Relaxed crystal structures

TlSc5O8 (C2/m), relaxed in r2SCAN:
{"group": "C2/m", "cell": {"a": 16.065, "b": 3.171, "c": 8.926, "beta": 122.56}, "sites": [["Tl", "2a", 0, 0, 0], ["Sc", "2d", 0, 0.5, 0.5], ["Sc", "4i", 0.1554, 0, 0.459], ["Sc", "4i", 0.2759, 0, 0.1672], ["O", "4i", 0.3083, 0, -0.032], ["O", "4i", 0.8937, 0, 0.3564], ["O", "4i", 0.2477, 0, 0.3689], ["O", "4i", 0.56, 0, 0.3418]]}

BiCu7Sc6O14 (R-3), relaxed in r2SCAN:
{"group": "R-3", "cell": {"a": 8.679, "c": 17.086}, "sites": [["Cu", "3a", 0, 0, 0], ["Cu", "18f", 0.2804, 0.8686, -0.0015], ["Bi", "3b", 0, 0, 0.5], ["Sc", "18f", 0.2911, 0.8564, 0.4996], ["O", "6c", 0, 0, 0.1076], ["O", "18f", 0.2794, 0.8764, 0.1048], ["O", "18f", 0.7113, 0.1411, 0.1075]]}
